Relaxed point defects in HgCd2Te3 (Cc)

Each is one defect in a periodic cell, named by the atoms that it adds and removes. Nearby atoms may have rearranged, and its site needn't be the most stable one. Unless it was free, the lattice is the bulk crystal's, which may come from another functional.

One interstitial Li atom (Cd32Hg16LiTe48, charge +1), relaxed in r2SCAN+rVV10:
97
Lattice="-7.9844 -13.8294 0.0004 -7.9844 13.8294 0.0004 5.3313 0 -15.0601" pbc="T T T"
Cd -2.645 -8.044 -15.054
Cd 1.319 3.453 -15.054
Cd -2.66 5.767 -15.052
Hg -6.654 -5.77 -15.038
Hg 1.33 -5.767 -15.039
Cd -2.656 -3.464 -15.043
Cd -6.65 -1.171 -15.05
Hg -2.67 1.148 -15.042
Cd -6.646 3.477 -15.045
Cd -2.644 10.351 -15.046
Hg -2.664 -12.683 -14.835
Te -4.005 -10.339 -14.11
Te 0 -8.069 -14.104
Te -3.989 -5.761 -14.102
Te -7.982 -3.458 -14.099
Te 0 -3.452 -14.106
Te -3.995 -1.162 -14.11
Te 3.974 -1.187 -14.117
Te -7.951 1.153 -14.11
Te 0.003 1.151 -14.119
Te -3.992 3.465 -14.103
Te -0.003 5.753 -14.111
Te -3.989 8.065 -14.104
Cd -3.983 -10.365 -11.283
Cd -3.995 -5.772 -11.292
Cd -7.983 -3.466 -11.285
Cd -0.008 -3.474 -11.295
Hg -4.007 -1.181 -11.29
Cd -7.983 1.144 -11.284
Cd -0.014 1.143 -11.312
Cd -3.99 3.475 -11.291
Hg -7.992 5.765 -11.281
Hg -0.016 5.774 -11.291
Cd -3.993 8.052 -11.295
Hg -3.992 12.659 -11.277
Te -1.333 -1.162 -10.365
Te -5.307 1.154 -10.362
Te 2.652 1.153 -10.372
Te -1.333 3.448 -10.354
Te -5.33 -8.075 -10.343
Te -1.342 -5.764 -10.344
Te -5.331 -3.479 -10.337
Te -9.308 -1.158 -10.343
Te -9.312 3.445 -10.339
Te -5.326 5.761 -10.342
Te -1.341 8.073 -10.343
Te -5.335 10.357 -10.344
Hg -5.278 -12.71 -7.561
Cd -1.38 -1.192 -7.571
Hg -5.488 1.14 -7.57
Cd -1.377 3.484 -7.555
Cd -5.3 -8.012 -7.54
Hg -9.331 -5.773 -7.525
Hg -1.35 -5.773 -7.527
Cd -5.318 -3.481 -7.529
Cd -9.307 -1.159 -7.527
Cd -9.311 3.46 -7.522
Cd -5.321 5.773 -7.538
Cd -5.292 10.293 -7.537
Te -6.669 -10.374 -6.558
Te -2.667 -8.082 -6.561
Te -6.667 -5.763 -6.563
Te -10.645 -3.452 -6.561
Te -2.675 -3.469 -6.562
Te -6.651 -1.188 -6.554
Te 1.308 -1.185 -6.564
Te -10.628 1.149 -6.565
Te -2.686 1.145 -6.577
Te -6.651 3.478 -6.554
Te -2.678 5.763 -6.568
Te -6.67 8.053 -6.564
Li 0.001 1.123 -5.596
Cd -6.643 -10.331 -3.69
Cd -6.655 -5.759 -3.748
Cd -10.648 -3.471 -3.741
Cd -2.67 -3.465 -3.748
Hg -6.67 -1.149 -3.72
Cd -10.648 1.149 -3.746
Cd -2.715 1.147 -3.726
Cd -6.659 3.457 -3.732
Hg -10.653 5.778 -3.73
Hg -2.678 5.772 -3.744
Cd -6.653 8.057 -3.749
Hg -6.657 12.659 -3.657
Te -7.997 -8.048 -2.803
Te -4.004 -5.754 -2.803
Te -7.993 -3.466 -2.799
Te -11.969 -1.157 -2.805
Te -3.997 -1.166 -2.81
Te -7.994 1.159 -2.807
Te -0.028 1.173 -2.755
Te -11.972 3.453 -2.8
Te -4.002 3.459 -2.806
Te -7.985 5.762 -2.804
Te -4.003 8.071 -2.802
Te -8.002 10.349 -2.801
Cd -4.016 -1.15 -0.003
